Relaxed structures: In0.5Al0.3125Ga0.1875As/GaAs0.0625Sb0.9375 on InP(110)

Each layer is strained to the substrate's lattice, and an alloy is one quasirandom cell.

A superlattice of the two layers (Al10As34Ga38In16Sb30), relaxed in r2SCAN:
128
Lattice="8.3226 0 0 0 11.77 0 0 0 34.1285" pbc="T T T"
As 2.182 10.289 0.98
As 2.082 4.232 1.106
As 6.236 4.204 1.121
In 4.175 5.799 1.109
In 8.304 5.78 1.097
As 6.137 10.213 1.094
Al 4.176 11.693 1.133
In 8.302 11.707 1.093
As 4.153 1.381 3.136
Al 2.11 2.814 3.107
As 8.218 7.4 3.141
In 2.113 8.791 3.128
Ga 6.207 8.798 3.118
As 0.002 1.494 3.221
Ga 6.207 2.8 3.151
As 4.267 7.29 3.267
As 2.188 4.331 5.036
As 6.238 10.341 5.051
As 6.132 4.215 5.191
Al 4.195 5.744 5.173
In 8.284 5.74 5.161
As 2.077 10.457 5.159
Al 4.191 11.739 5.165
Al 8.286 11.75 5.155
As 8.218 1.38 7.166
In 2.113 2.806 7.189
Ga 6.209 2.79 7.223
As 4.164 7.156 7.169
In 2.12 8.797 7.195
In 6.21 8.792 7.193
As 4.268 1.277 7.259
As 0.004 7.275 7.264
As 6.241 4.116 9.315
As 2.19 10.332 9.311
As 2.075 4.216 9.405
In 4.193 5.75 9.39
In 8.285 5.756 9.382
As 6.132 10.222 9.406
Al 4.194 11.727 9.355
In 8.29 11.734 9.39
As 4.157 1.382 11.386
Al 2.112 2.813 11.398
Ga 6.211 2.795 11.399
As 8.218 7.402 11.42
In 2.117 8.806 11.429
Ga 6.21 8.81 11.413
As 0.005 1.49 11.549
As 4.274 7.287 11.535
As 2.192 4.354 13.294
As 6.24 10.338 13.344
As 6.138 4.231 13.412
In 8.289 5.74 13.443
Al 4.193 11.736 13.423
Al 4.199 5.757 13.466
As 2.083 10.449 13.474
Al 8.29 11.737 13.494
In 2.092 2.833 15.429
Ga 6.231 2.82 15.435
As 4.263 1.355 15.465
As 8.223 1.38 15.524
As 4.166 7.16 15.491
In 2.104 8.781 15.498
In 6.228 8.779 15.463
As 0.004 7.252 15.567
Ga 4.184 0.141 17.597
Sb 6.263 4.354 17.603
Ga 4.178 5.913 17.607
Ga 8.304 5.961 17.618
Ga 8.3 0.216 17.712
Sb 2.058 4.421 17.717
Sb 2.068 10.431 17.735
Sb 6.256 10.383 17.746
Sb 4.165 1.541 19.823
As 8.318 1.538 19.832
Sb 4.166 7.389 19.792
Sb 8.318 7.398 19.822
Ga 1.983 2.971 19.898
Ga 6.339 2.982 19.852
Ga 2.085 8.932 19.868
Ga 6.238 8.929 19.905
Ga 0.001 0.175 21.915
Ga 4.158 0.104 22.015
Sb 6.261 4.455 22.03
Ga 0.004 6.005 22.037
Ga 4.159 5.974 21.999
Sb 2.063 10.368 22.047
Sb 2.064 4.447 22.066
Sb 6.259 10.378 22.068
Sb 0 1.513 24.212
Sb 4.161 1.524 24.228
Ga 6.249 3.05 24.24
Sb 0 7.418 24.24
Sb 4.161 7.418 24.217
Ga 2.073 3.047 24.273
Ga 2.067 8.966 24.265
Ga 6.255 8.965 24.282
Ga 4.164 0.119 26.444
Ga 4.164 5.963 26.418
Ga 8.321 5.988 26.427
Ga 8.32 0.194 26.51
Sb 2.065 4.443 26.482
Sb 6.258 4.437 26.463
Sb 2.063 10.39 26.471
Sb 6.26 10.384 26.493
Sb 4.164 1.545 28.641
As 8.321 1.551 28.59
Sb 0.001 7.401 28.624
Sb 4.163 7.404 28.598
Ga 2.082 8.932 28.643
Ga 1.986 2.982 28.677
Ga 6.338 2.987 28.67
Ga 6.243 8.933 28.676
Ga 8.32 0.191 30.649
Ga 4.162 0.115 30.825
Ga 0.002 5.999 30.828
Ga 4.16 5.951 30.762
Sb 2.06 10.387 30.813
Sb 2.065 4.428 30.885
Sb 6.259 4.437 30.881
Sb 6.262 10.384 30.854
Sb 8.32 1.513 32.921
Sb 4.16 7.408 32.946
Sb 0.001 7.448 33.001
Ga 2.092 8.985 33.045
Sb 4.169 1.45 33.079
Ga 2.095 3.015 33.116
Ga 6.231 3.017 33.11
Ga 6.229 8.978 33.098
